Relaxed point defects in In8Al8S9Se7 (P-1)

Each is one defect in a periodic cell, named by the atoms that it adds and removes. Nearby atoms may have rearranged, and its site needn't be the most stable one. Unless it was free, the lattice is the bulk crystal's, which may come from another functional.

In in place of one S atom (Al32In33S35Se28, charge +1), relaxed in r2SCAN+rVV10:
128
Lattice="-0.1579 14.8013 -0.0873 -1.7161 1.5521 15.3973 14.6124 7.4028 -0.0983" pbc="T T T"
Se 8.959 17.544 0.889
Se 1.684 2.758 0.961
Se 1.586 10.145 1.028
Se 8.999 10.139 0.988
Se 1.737 13.817 1.021
Se 9.308 13.832 1.019
Se 1.92 6.497 1.075
Se 9.344 6.471 1.071
In 5.028 6.5 1.535
In 5.739 17.488 1.46
In 5.844 10.144 1.678
In 4.979 13.814 1.706
In 12.359 13.935 1.698
In 13.085 17.499 1.706
In 12.281 21.276 1.669
In 13.208 10.131 1.763
Al 1.686 15.743 2.406
Al 9.008 15.732 2.43
Al 8.99 19.381 2.415
Al 1.886 4.584 2.488
Al 9.149 8.334 2.527
Al 1.698 11.982 2.535
Al 9.155 11.97 2.501
Al 1.753 8.345 2.566
S 3.804 4.616 3.641
S 7.188 4.585 3.6
S 3.584 15.603 3.592
S 7.073 15.599 3.555
S 7.254 11.979 3.712
S 0.076 4.6 3.817
S 7.238 8.304 3.769
S -0.161 11.956 3.817
S 3.556 12.026 3.811
S 11.004 11.988 3.775
S 10.759 19.416 3.783
S 0.091 0.909 3.912
S 10.956 8.244 3.877
S -0.097 8.255 3.867
S 3.619 8.301 3.862
S 10.738 15.663 3.876
Al 4.005 17.51 4.764
Al 6.747 17.501 4.804
Al 0.294 2.793 5.142
Al -0.092 10.124 5.142
Al 3.609 10.187 5.104
Al 7.319 10.172 5.058
Al 11.022 10.154 5.075
Al 10.605 17.577 5.056
In 5.658 6.336 5.322
In 1.872 14.313 5.74
In 5.554 13.341 5.826
In 12.785 13.43 5.807
In 8.776 14.408 5.79
In 12.714 20.813 5.787
In 1.788 6.853 5.888
In 9.135 6.879 5.941
S 5.484 10.376 6.355
Se 8.593 17.472 6.421
Se 2.312 2.694 6.502
Se 12.972 10.312 6.474
Se 12.573 17.692 6.454
Se 1.774 10.024 6.64
Se 9.155 10.045 6.582
In 5.119 3.959 7.681
Se 3.666 13.692 8.643
Se 10.895 13.703 8.587
Se 10.813 21.095 8.586
Se 3.752 6.368 8.722
Se -0.082 13.424 8.711
Se 0.02 6.02 8.78
S 7.351 6.092 8.93
S 7.267 13.37 8.859
In -0.164 10.312 9.334
In 7.26 10.346 9.343
In 10.865 16.777 9.308
In 0.048 2.932 9.432
In 11.059 9.464 9.414
In 3.736 9.627 9.486
In 3.594 16.62 9.487
In 7.403 17.678 9.569
Al 1.809 13.525 10.14
Al 12.729 13.598 10.11
Al 9.01 21.014 10.144
Al 12.664 21.001 10.087
Al 1.894 6.17 10.234
Al 9.094 13.544 10.151
Al 5.481 13.565 10.191
Al 5.579 6.272 10.284
S 12.772 15.493 11.343
S 1.893 8.082 11.412
S 1.827 11.659 11.375
S 9.161 11.702 11.435
S 12.87 11.779 11.444
S 1.818 15.422 11.37
S 9.083 15.417 11.411
S 5.496 15.468 11.42
S 12.737 19.151 11.377
S 12.775 22.862 11.363
S 1.882 4.321 11.501
S 5.592 8.128 11.542
S 9.238 8.099 11.456
S 5.528 11.735 11.504
S 5.447 19.192 11.452
S 9.003 19.206 11.495
Al 3.63 11.748 12.713
Al 11.008 11.752 12.717
Al 3.643 15.357 12.714
Al 10.953 15.387 12.68
Al 10.909 19.166 12.684
Al 3.727 4.348 12.771
Al 3.699 7.998 12.759
Al 11.086 8 12.752
In 0.379 9.853 13.516
In 7.811 9.858 13.539
In -0.462 13.571 13.549
In 0.475 2.444 13.62
In 7.016 6.235 13.597
In -0.393 6.264 13.568
In 6.925 13.546 13.569
In 7.691 17.227 13.603
Se 3.447 17.255 14.122
Se 10.792 17.273 14.119
Se 3.477 9.887 14.182
Se 10.924 9.886 14.189
Se 3.746 13.557 14.238
Se 11.127 13.592 14.229
Se 11.091 20.993 14.208
Se 3.819 6.185 14.296

In in place of one S atom (Al32In33S35Se28, charge +3), relaxed in r2SCAN+rVV10:
128
Lattice="-0.1579 14.8013 -0.0873 -1.7161 1.5521 15.3973 14.6124 7.4028 -0.0983" pbc="T T T"
Se 8.985 10.19 0.934
Se 8.7 17.553 0.908
Se 1.974 2.779 1.042
Se 9.064 6.554 0.982
Se 1.702 10.148 0.955
Se 1.883 13.875 1.026
Se 2.088 6.468 1.084
Se 9.112 13.933 1.061
In 4.883 6.581 1.162
In 13.242 17.454 1.534
In 13.298 10.261 1.577
In 12.219 14.036 1.625
In 5.178 17.346 1.611
In 5.835 10.073 1.712
In 5.005 13.711 1.737
In 12.625 21.394 1.761
Al 9.311 19.424 2.101
Al 1.864 8.382 2.536
Al 9.153 8.407 2.484
Al 1.768 11.989 2.474
Al 9.069 12.003 2.451
Al 1.752 15.747 2.478
Al 8.947 15.809 2.522
Al 1.986 4.594 2.587
In 6.609 5.437 3.355
S -0.133 11.975 3.681
S 7.204 11.958 3.721
S 7.037 15.734 3.732
S 10.807 19.531 3.681
S 0.028 0.891 3.797
S 0.075 4.584 3.765
S -0.03 8.273 3.761
S 3.695 8.3 3.833
S 7.284 8.269 3.766
S 10.984 8.33 3.78
S 3.585 12.054 3.794
S 10.88 12.113 3.791
S 3.58 15.697 3.806
S 10.748 15.729 3.845
S 3.786 4.628 3.955
Al -0.016 10.149 5.02
Al 10.939 10.218 5.009
Al 10.773 17.66 4.964
Al 0.094 2.751 5.089
Al 7.259 10.138 5.071
Al 3.649 10.187 5.057
Al 3.71 2.743 5.186
Al 7.169 17.166 5.362
In 9.102 13.704 5.736
In 13.008 13.476 5.802
In 1.708 14.238 5.822
In 1.869 6.959 5.856
In 9.258 6.992 5.892
In 12.863 20.814 5.915
In 5.494 13.342 6.019
S 5.462 10.338 6.385
Se 12.829 10.373 6.426
Se 12.703 17.76 6.363
In 5.904 5.778 6.508
S 5.347 17.664 6.485
Se 8.975 17.948 6.518
Se 1.8 10.08 6.566
Se 9.114 10.117 6.562
Se 1.875 2.58 6.665
Se 10.892 13.704 8.547
Se 3.789 6.289 8.636
Se 10.845 21.095 8.555
Se 0.017 5.956 8.728
Se 3.636 13.696 8.676
Se -0.071 13.443 8.767
S 7.329 5.996 8.947
S 7.225 13.385 8.872
In -0.134 10.333 9.298
In 10.9 16.825 9.275
In -0.041 2.862 9.416
In 3.738 9.534 9.425
In 11.022 9.505 9.432
In 7.176 10.368 9.39
In 3.594 16.839 9.43
In 7.155 17.597 9.599
Al 9.09 13.556 10.114
Al 12.734 13.569 10.061
Al 9.05 20.966 10.103
Al 12.654 21.013 10.108
Al 1.907 6.128 10.15
Al 1.817 13.552 10.211
Al 5.443 13.592 10.224
Al 5.527 6.201 10.272
S 1.898 8.035 11.349
S 9.115 15.446 11.349
S 12.811 15.453 11.31
S 9.198 8.055 11.417
S 9.148 11.708 11.396
S 12.843 11.764 11.415
S 1.802 15.439 11.445
S 9.025 19.14 11.413
S 12.748 19.165 11.4
S 12.726 22.87 11.385
S 1.899 4.309 11.466
S 5.579 8.08 11.509
S 1.809 11.686 11.465
S 5.489 15.466 11.501
S 5.435 19.183 11.522
S 5.503 11.767 11.567
Al 10.977 15.379 12.627
Al 3.686 7.96 12.718
Al 10.986 11.752 12.694
Al 10.891 19.168 12.67
Al 3.691 4.348 12.813
Al 11.025 7.983 12.754
Al 3.614 11.781 12.789
Al 3.622 15.377 12.778
In 0.243 9.831 13.337
In 0.423 2.436 13.52
In -0.366 6.199 13.471
In 7.138 6.229 13.491
In 7.78 9.913 13.488
In -0.475 13.62 13.537
In 6.94 13.62 13.531
In 7.718 17.196 13.567
Se 10.828 17.256 14.084
Se 3.438 9.824 14.187
Se 10.863 9.888 14.17
Se 11.118 13.598 14.194
Se 3.403 17.287 14.192
Se 10.987 20.98 14.217
Se 3.819 6.21 14.323
Se 3.766 13.577 14.327

In in place of one S atom (Al32In33S35Se28, charge -1), relaxed in r2SCAN+rVV10:
128
Lattice="-0.1579 14.8013 -0.0873 -1.7161 1.5521 15.3973 14.6124 7.4028 -0.0983" pbc="T T T"
Se 1.446 10.221 0.942
Se 2.005 6.586 0.978
Se 1.874 13.898 1.024
Se 9.055 17.557 1.022
Se 1.499 2.78 1.076
Se 9.344 10.169 1.115
Se 9.396 6.469 1.17
Se 9.421 13.865 1.164
In 12.301 20.787 1.444
In 12.645 14.361 1.648
In 12.91 17.65 1.552
In 5.005 6.433 1.726
In 5.997 10.171 1.71
In 4.982 13.913 1.682
In 5.834 17.504 1.667
In 12.736 8.95 1.946
Al 1.581 4.747 2.486
Al 1.762 8.43 2.467
Al 1.719 12.015 2.486
Al 1.683 15.775 2.48
Al 9.043 19.395 2.533
Al 9.185 8.347 2.621
Al 9.314 12.007 2.631
Al 9.116 15.75 2.576
In 13.565 11.594 2.797
S 3.649 8.409 3.714
S 7.336 11.978 3.737
S 3.62 12.076 3.689
S 7.168 15.712 3.734
S 3.582 15.809 3.696
S 7.255 4.581 3.76
S 3.484 4.745 3.753
S 7.239 8.316 3.758
S -0.072 11.949 3.847
S 0.019 8.207 3.886
S -0.032 15.414 3.907
S 10.854 15.663 4.012
S 10.766 19.46 3.97
S 10.896 8.265 4.1
S 10.95 12.09 4.205
Al -0.108 2.64 5.023
Al 3.613 2.886 5.018
Al 3.655 10.255 5.001
Al 7.153 17.565 5.023
Al 0.01 10.103 5.114
Al 7.284 10.155 5.069
Al 10.818 17.576 5.183
Al 10.886 10.145 5.344
In 12.83 20.87 5.74
In 5.521 5.998 5.84
In 1.946 7.009 5.806
In 1.922 14.305 5.782
In 8.984 6.758 5.95
In 13.454 12.95 5.886
In 5.62 13.429 5.853
In 9.051 14.22 5.881
S 5.284 17.837 6.249
S 5.452 10.419 6.328
Se 1.803 2.744 6.541
Se 12.783 17.673 6.525
Se 1.888 10.042 6.59
Se 8.913 17.481 6.64
Se 8.97 9.993 6.746
Se 12.824 9.981 6.711
Se 10.806 21.112 8.447
Se 10.925 13.641 8.515
Se 3.742 6.374 8.736
Se 0.002 13.469 8.667
Se 3.697 13.749 8.695
Se 0.061 6.111 8.785
S 7.223 13.406 8.845
S 7.284 6.01 8.856
In 6.942 17.805 9.209
In 7.042 10.41 9.321
In 3.631 16.823 9.312
In 10.926 16.859 9.287
In 0.167 2.911 9.445
In 3.755 9.464 9.429
In 10.976 9.589 9.355
In 0.011 10.333 9.374
Al 12.672 21.029 9.933
Al 8.996 20.954 10.001
Al 9.096 13.543 10.068
Al 12.742 13.601 10.063
Al 1.838 13.628 10.181
Al 1.921 6.237 10.265
Al 5.553 6.253 10.267
Al 5.488 13.652 10.252
S 9.046 19.053 11.207
S 12.799 19.18 11.224
S 12.755 22.887 11.209
S 9.135 8.026 11.334
S 9.105 15.425 11.299
S 12.819 15.453 11.338
S 9.123 11.708 11.366
S 12.849 11.769 11.368
S 1.803 15.524 11.397
S 1.905 4.394 11.536
S 1.913 8.133 11.471
S 5.607 8.12 11.542
S 1.812 11.795 11.472
S 5.515 15.536 11.498
S 5.473 19.233 11.514
S 5.543 11.842 11.6
Al 10.916 19.126 12.441
Al 11.034 7.991 12.541
Al 10.983 11.765 12.627
Al 10.949 15.354 12.598
Al 3.622 15.458 12.727
Al 3.74 4.425 12.816
Al 3.733 8.056 12.801
Al 3.631 11.825 12.78
In -0.475 13.661 13.401
In 7.758 17.296 13.409
In 7.846 9.901 13.493
In -0.521 6.214 13.589
In 7.031 6.266 13.607
In 0.388 9.865 13.587
In 6.905 13.686 13.632
In 0.461 2.604 13.711
Se 11.007 20.959 13.945
Se 10.913 9.845 14.016
Se 10.832 17.303 13.952
Se 3.509 9.942 14.232
Se 11.078 13.58 14.171
Se 3.424 17.339 14.171
Se 3.88 6.251 14.34
Se 3.731 13.667 14.289

In in place of one S atom (Al32In33S35Se28, charge -3), relaxed in r2SCAN+rVV10:
128
Lattice="-0.1579 14.8013 -0.0873 -1.7161 1.5521 15.3973 14.6124 7.4028 -0.0983" pbc="T T T"
Se 1.521 10.277 0.862
Se 2.198 6.574 0.973
Se 9.303 10.098 1.028
Se 1.766 13.966 1.049
Se 9.264 17.553 0.969
Se 9.444 13.85 1.086
Se 1.509 2.862 1.223
Se 9.501 6.446 1.192
In 12.505 20.782 1.433
In 12.879 17.469 1.464
In 5.891 17.568 1.646
In 5.315 6.599 1.717
In 5.994 10.16 1.664
In 12.747 14.328 1.651
In 5.068 13.987 1.809
In 12.895 9.029 2.048
Al 1.878 8.479 2.372
Al 1.744 12.035 2.447
Al 9.253 11.964 2.498
Al 9.21 15.738 2.504
Al 9.188 19.345 2.517
Al 1.979 4.812 2.629
Al 9.268 8.33 2.625
Al 1.686 15.796 2.572
In 13.615 11.758 2.891
S 4.078 4.451 3.45
S 3.805 8.553 3.529
S 7.307 11.947 3.648
S 0.061 8.364 3.694
S 3.648 12.102 3.658
S 3.605 15.701 3.732
S 7.265 15.743 3.653
S 7.431 4.588 3.774
S 7.336 8.304 3.777
S 0.035 12.029 3.912
S 10.981 15.691 3.89
S 10.909 11.991 4.019
S 10.909 19.445 3.952
S 10.971 8.264 4.113
S 0.006 15.498 4.055
Al 3.825 2.814 5.004
In 0.942 5.899 4.989
Al 3.734 10.277 4.992
Al 7.27 17.558 5.017
Al -0.027 2.779 5.054
Al 0.112 10.118 5.105
Al 7.325 10.159 5.065
Al 10.917 17.554 5.156
Al 10.894 10.146 5.322
In 3.932 6.472 5.602
In 2.107 13.747 5.717
In 12.8 20.992 5.71
In 8.751 6.409 5.862
In 6.628 13.842 5.873
In 9.848 13.895 5.946
In 12.857 13.452 6.036
S 5.509 10.322 6.325
S 5.436 17.573 6.281
Se 1.945 3.106 6.44
Se 12.867 17.546 6.506
Se 1.972 10.1 6.565
Se 9.029 17.522 6.627
Se 9.007 10.195 6.74
Se 12.851 10.272 6.669
Se 10.773 21.194 8.433
Se -0.035 13.517 8.652
Se 3.664 13.794 8.694
S 7.215 6.024 8.837
Se 3.618 6.358 8.804
Se -0.091 6.063 8.865
Se 10.806 13.52 8.882
S 7.226 13.408 9.001
In 6.898 17.853 9.04
In 3.687 9.382 9.315
In 10.929 9.589 9.343
In 0.013 10.396 9.319
In 6.957 10.423 9.259
In 10.884 16.69 9.339
In 3.622 16.803 9.303
In 0.235 2.982 9.365
Al 12.628 21.05 9.922
Al 8.946 20.969 9.966
Al 1.797 13.673 10.17
Al 5.48 6.234 10.262
Al 1.797 6.257 10.317
Al 12.705 13.52 10.29
Al 5.418 13.657 10.291
Al 8.982 13.506 10.373
S 9.018 19.053 11.145
S 12.768 19.188 11.19
S 12.699 22.899 11.212
S 9.083 8.03 11.312
S 1.75 15.562 11.391
S 5.548 8.111 11.522
S 1.817 8.169 11.486
S 1.741 11.842 11.456
S 9.03 15.441 11.5
S 12.787 15.431 11.47
S 5.449 15.548 11.522
S 5.405 19.218 11.504
S 1.804 4.419 11.592
S 12.811 11.68 11.564
S 5.46 11.832 11.606
S 9 11.678 11.654
Al 10.877 19.131 12.388
Al 10.973 7.982 12.533
Al 10.918 15.358 12.729
Al 3.552 15.473 12.74
Al 3.679 4.435 12.811
Al 3.666 8.073 12.768
Al 10.929 11.728 12.797
Al 3.55 11.848 12.77
In -0.507 13.697 13.393
In 7.689 17.37 13.372
In 6.933 6.278 13.591
In 7.778 9.765 13.591
In 0.329 9.852 13.589
In 6.797 13.646 13.674
In 0.421 2.603 13.807
In -0.541 6.162 13.762
Se 10.952 20.942 13.921
Se 10.798 17.37 13.968
Se 10.839 9.755 14.109
Se 3.436 9.955 14.198
Se 3.373 17.358 14.176
Se 3.823 6.276 14.325
Se 11.056 13.583 14.309
Se 3.613 13.676 14.294

In in place of one S atom (Al32In33S35Se28, charge +2, atomic moments summing to 0.5 μB), relaxed in r2SCAN+rVV10:
128
Lattice="-0.1579 14.8013 -0.0873 -1.7161 1.5521 15.3973 14.6124 7.4028 -0.0983" pbc="T T T"
Se 8.756 17.533 0.881
Se 9.151 6.519 1.041
Se 1.698 10.144 1.011
Se 8.976 10.14 0.979
Se 1.904 13.868 1.037
Se 9.188 13.871 1.024
Se 2.119 2.78 1.054
Se 2.186 6.49 1.147
In 4.832 17.261 1.328
In 5.08 7.034 1.619
In 12.268 14.075 1.584
In 13.244 17.494 1.588
In 12.38 21.344 1.646
In 5.957 10.128 1.671
In 12.899 10.292 1.812
In 5.076 13.66 1.808
Al 9.186 19.371 2.211
Al 1.769 12.002 2.507
Al 9.121 11.99 2.481
Al 1.729 15.73 2.491
Al 8.95 15.758 2.46
Al 2.02 4.617 2.606
Al 1.84 8.37 2.591
Al 9.109 8.361 2.558
In 6.347 4.62 2.94
S -0.129 11.982 3.723
S 7.256 11.969 3.739
S 10.998 11.997 3.715
S 7.108 15.643 3.735
S -0.002 0.906 3.777
S 0.099 4.566 3.762
S -0.056 8.279 3.806
S 7.268 8.257 3.849
S 10.969 8.292 3.824
S 3.586 12.071 3.836
S 3.58 15.699 3.792
S 10.791 15.715 3.767
S 10.73 19.511 3.755
S 3.649 8.296 3.94
S 3.764 4.643 4.066
Al 7.116 17.511 4.969
Al 10.798 17.611 4.966
Al 0.128 2.738 5.094
Al 7.296 10.148 5.084
Al -0.008 10.159 5.06
Al 3.663 10.218 5.115
Al 10.937 10.186 5.054
Al 3.568 17.509 5.143
In 12.85 13.44 5.801
In 1.718 14.196 5.822
In 8.948 14.41 5.823
In 1.794 6.941 5.924
In 9.148 6.959 5.936
In 12.813 20.834 5.861
In 5.604 13.388 6
In 5.856 5.775 6.333
Se 12.855 10.35 6.434
S 5.497 10.391 6.406
S 5.407 17.615 6.426
Se 12.701 17.748 6.388
Se 8.95 17.603 6.469
Se 1.803 10.105 6.616
Se 9.13 10.062 6.602
Se 1.882 2.531 6.7
Se 3.783 6.274 8.63
Se 3.659 13.728 8.637
Se 10.912 13.697 8.584
Se 10.851 21.12 8.571
Se -0.003 5.978 8.747
Se -0.074 13.461 8.742
S 7.36 5.981 8.92
S 7.262 13.402 8.865
In -0.123 10.342 9.346
In 7.19 10.386 9.337
In 10.92 16.829 9.319
In -0.075 2.893 9.393
In 3.76 9.49 9.406
In 11.034 9.498 9.437
In 3.666 16.876 9.4
In 7.189 17.677 9.442
Al 1.91 6.13 10.144
Al 9.107 13.557 10.14
Al 12.738 13.594 10.109
Al 9.045 20.972 10.115
Al 12.669 21.023 10.109
Al 5.551 6.185 10.234
Al 1.828 13.581 10.161
Al 5.462 13.611 10.192
S 1.892 8.038 11.338
S 1.918 4.295 11.435
S 9.216 8.066 11.422
S 1.811 11.71 11.402
S 9.163 11.708 11.42
S 9.118 15.444 11.377
S 1.821 15.465 11.404
S 12.815 15.477 11.359
S 9.058 19.131 11.402
S 12.772 19.181 11.41
S 12.745 22.878 11.396
S 5.578 8.057 11.487
S 5.523 11.769 11.501
S 12.866 11.789 11.466
S 5.507 15.467 11.493
S 5.456 19.161 11.476
Al 3.681 7.955 12.708
Al 3.63 11.761 12.712
Al 10.994 11.768 12.725
Al 3.629 15.363 12.745
Al 10.972 15.381 12.664
Al 10.91 19.173 12.67
Al 3.718 4.374 12.772
Al 11.039 7.999 12.76
In 0.412 2.44 13.43
In 0.369 9.848 13.42
In 7.765 9.87 13.448
In 6.983 6.229 13.548
In -0.375 6.264 13.526
In -0.455 13.604 13.549
In 6.93 13.593 13.516
In 7.702 17.259 13.484
Se 3.471 9.85 14.12
Se 10.816 17.272 14.098
Se 10.872 9.893 14.189
Se 11.131 13.604 14.237
Se 3.447 17.301 14.16
Se 11.021 20.989 14.211
Se 3.812 6.192 14.298
Se 3.742 13.558 14.271

In in place of one S atom (Al32In33S35Se28, charge -2, atomic moments summing to 0.5 μB), relaxed in r2SCAN+rVV10:
128
Lattice="-0.1579 14.8013 -0.0873 -1.7161 1.5521 15.3973 14.6124 7.4028 -0.0983" pbc="T T T"
Se 1.61 10.316 0.83
Se 2.203 6.596 0.929
Se 9.226 10.045 1.034
Se 9.215 17.504 0.997
Se 9.538 13.788 1.108
Se 1.807 14.006 1.059
Se 9.325 6.399 1.182
Se 1.532 2.921 1.278
In 12.636 13.878 1.512
In 12.737 16.875 1.524
In 5.964 10.163 1.645
In 5.845 17.611 1.717
In 12.681 19.964 1.728
In 5.413 6.617 1.778
In 5.042 14.021 1.756
In 12.836 8.338 2.014
Al 1.899 8.505 2.32
Al 1.799 12.051 2.432
Al 9.238 11.898 2.51
Al 9.197 15.686 2.525
Al 9.134 19.318 2.525
Al 2.082 4.863 2.59
Al 9.179 8.262 2.625
In 13.413 11.255 2.628
Al 1.714 15.828 2.59
S 4.096 4.628 3.601
S 0.045 8.371 3.613
S 3.788 8.539 3.55
S 7.293 11.925 3.644
S 3.684 12.131 3.662
S 7.245 15.697 3.655
S 3.64 15.797 3.73
S 7.425 4.535 3.848
S 7.285 8.262 3.836
S 0.093 12.032 3.925
S 10.983 15.652 3.887
S 10.933 11.869 3.981
S 10.868 19.404 3.967
S 10.902 8.148 4.097
S 0.05 15.422 4.079
In 0.472 5.684 4.615
Al -0.104 2.687 5.039
Al 3.829 2.891 5.036
Al 3.745 10.293 4.981
Al 0.108 10.085 5.077
Al 7.295 10.146 5.077
Al 7.253 17.487 5.056
Al 10.914 17.497 5.161
Al 10.87 10.042 5.3
In 3.109 6.654 5.655
In 2.164 13.807 5.725
In 12.778 20.923 5.822
In 8.727 6.438 5.899
In 6.462 13.777 5.859
In 12.668 13.413 6.01
In 9.701 13.826 6.004
S 5.493 10.358 6.346
S 5.421 17.54 6.332
Se 1.868 3.202 6.354
Se 1.969 10.048 6.537
Se 12.877 17.532 6.491
Se 9.036 17.407 6.64
Se 9.002 10.155 6.726
Se 12.817 10.205 6.658
Se 10.806 21.277 8.467
Se -0.01 13.622 8.652
Se 3.692 13.836 8.705
Se -0.046 6.103 8.788
Se 3.707 6.375 8.764
S 7.273 6.1 8.863
Se 10.811 13.629 8.872
S 7.25 13.474 8.999
In 6.941 17.929 9.037
In 0.303 3.011 9.288
In 3.765 9.428 9.297
In 3.66 16.838 9.317
In 10.909 16.816 9.336
In 10.952 9.659 9.385
In 0.03 10.429 9.358
In 7.067 10.467 9.389
Al 12.67 21.152 9.949
Al 9.145 6.251 10.101
Al 1.846 6.29 10.241
Al 12.752 13.595 10.229
Al 1.822 13.725 10.175
Al 5.531 6.277 10.278
Al 5.448 13.704 10.298
Al 9.001 13.6 10.377
S 9.066 19.141 11.196
S 12.81 19.293 11.217
S 12.729 23.003 11.241
S 9.134 8.111 11.366
S 1.858 8.195 11.43
S 1.772 11.881 11.446
S 12.853 15.5 11.425
S 1.784 15.609 11.408
S 1.843 4.455 11.532
S 5.584 8.152 11.534
S 12.828 11.768 11.528
S 9.069 15.54 11.496
S 5.475 15.596 11.531
S 5.43 19.247 11.5
S 5.49 11.878 11.613
S 9.007 11.779 11.673
Al 10.929 19.245 12.433
Al 11.021 8.075 12.595
Al 3.682 8.105 12.748
Al 10.983 15.459 12.681
Al 3.695 4.476 12.792
Al 10.958 11.807 12.778
Al 3.574 11.882 12.771
Al 3.585 15.514 12.758
In 7.683 17.441 13.33
In -0.471 13.77 13.436
In 0.377 9.922 13.558
In 0.454 2.633 13.699
In -0.434 6.219 13.688
In 6.896 6.304 13.653
In 7.831 9.766 13.672
In 6.841 13.669 13.67
Se 10.881 17.443 13.958
Se 11.017 21.04 13.98
Se 10.883 9.88 14.144
Se 3.443 9.981 14.185
Se 3.392 17.41 14.176
Se 3.81 6.311 14.31
Se 3.643 13.706 14.306
Se 11.122 13.69 14.263

In in place of one Se atom (Al32In33S36Se27, charge +1), relaxed in r2SCAN+rVV10:
128
Lattice="-0.1579 14.8013 -0.0873 -1.7161 1.5521 15.3973 14.6124 7.4028 -0.0983" pbc="T T T"
Se 9.007 10.167 0.904
Se 1.509 10.175 0.99
Se 1.845 2.777 1.053
Se 9.287 6.182 1.14
Se 1.942 6.489 1.112
Se 1.885 13.889 1.06
Se 9.194 14.187 1.067
In 5.885 10.124 1.607
In 13.193 10.129 1.682
In 5.054 13.868 1.744
In 12.233 14.064 1.662
In 5.094 6.569 1.757
In 13.237 17.53 1.813
In 12.225 21.185 1.765
In 5.267 17.598 1.893
Al 9.116 8.261 2.407
Al 9.106 12.122 2.375
Al 1.754 8.374 2.539
Al 1.744 12.015 2.505
Al 1.727 15.766 2.507
Al 1.848 4.613 2.57
Al 9.015 16.187 2.561
Al 9 18.999 2.565
S 7.219 11.997 3.601
S 10.959 12.038 3.643
S 7.244 8.267 3.674
S 10.937 8.266 3.738
S -0.023 4.581 3.803
S 7.251 4.576 3.827
S -0.106 8.319 3.84
S 3.606 8.313 3.818
S -0.123 11.972 3.789
S 3.595 12.055 3.765
S 7.12 15.739 3.766
S 3.574 15.761 3.827
S 0.021 0.876 3.853
S 3.694 4.628 3.871
S 10.83 15.733 3.9
S 10.799 19.453 3.9
Al 7.301 10.155 4.93
Al 10.908 10.187 4.936
Al 3.671 10.207 5.038
Al 0.068 2.747 5.117
Al 7.13 17.566 5.073
Al 3.684 2.811 5.214
Al 0.017 10.164 5.15
Al 10.867 17.597 5.15
In 9.078 6.849 5.747
In 8.957 14.337 5.746
In 12.77 13.412 5.796
In 5.67 6.033 5.93
In 1.814 6.91 5.892
In 5.643 13.364 5.86
In 1.735 14.277 5.856
In 12.732 20.856 5.859
S 5.523 10.359 6.291
Se 12.767 10.319 6.415
S 5.35 17.804 6.423
Se 9.097 10.08 6.471
Se 12.784 17.756 6.548
Se 1.882 10.065 6.618
Se 8.969 17.424 6.614
Se 1.85 2.638 6.702
Se 10.817 21.098 8.526
Se 10.873 13.634 8.619
Se 3.703 6.304 8.675
Se -0.048 13.469 8.719
Se 3.666 13.721 8.651
Se -0.025 6.002 8.786
S 7.327 5.953 8.877
S 7.242 13.376 8.866
In 7.071 17.769 9.164
In 7.165 10.394 9.281
In 10.925 16.799 9.332
In 3.752 9.429 9.394
In 10.955 9.44 9.35
In -0.016 10.313 9.405
In 3.655 16.858 9.377
In -0.063 2.914 9.452
Al 12.658 21.018 10.037
Al 12.703 13.564 10.137
Al 9.008 20.917 10.078
Al 1.87 6.17 10.21
Al 5.527 6.18 10.197
Al 9.066 13.519 10.165
Al 1.834 13.599 10.168
Al 5.46 13.588 10.207
S 9.086 19.06 11.346
S 12.834 19.175 11.326
S 12.717 22.864 11.336
S 9.163 8.005 11.397
S 1.88 8.085 11.402
S 9.093 15.432 11.38
S 12.793 15.432 11.404
S 1.797 15.483 11.404
S 1.87 4.331 11.497
S 5.579 8.043 11.486
S 9.074 11.688 11.47
S 1.793 11.765 11.467
S 12.802 11.75 11.486
S 5.476 15.479 11.463
S 5.429 19.175 11.473
S 5.52 11.778 11.557
Al 10.974 19.109 12.554
Al 3.688 7.99 12.741
Al 11.009 7.98 12.686
Al 10.927 11.717 12.736
Al 10.934 15.349 12.682
Al 3.611 15.415 12.744
Al 3.697 4.366 12.792
Al 3.622 11.775 12.762
In 7.436 17.124 13.149
In -0.308 13.636 13.423
In 6.815 6.27 13.509
In 0.372 9.789 13.541
In 0.5 2.488 13.623
In -0.47 6.198 13.592
In 7.76 9.738 13.552
In 6.909 13.575 13.59
Se 10.948 17.28 14.074
Se 11.088 20.941 14.111
Se 10.827 9.82 14.181
Se 3.493 9.869 14.182
Se 3.464 17.304 14.176
Se 3.847 6.204 14.303
Se 3.727 13.607 14.285
Se 11.04 13.565 14.252
In 8.757 19.342 15.227
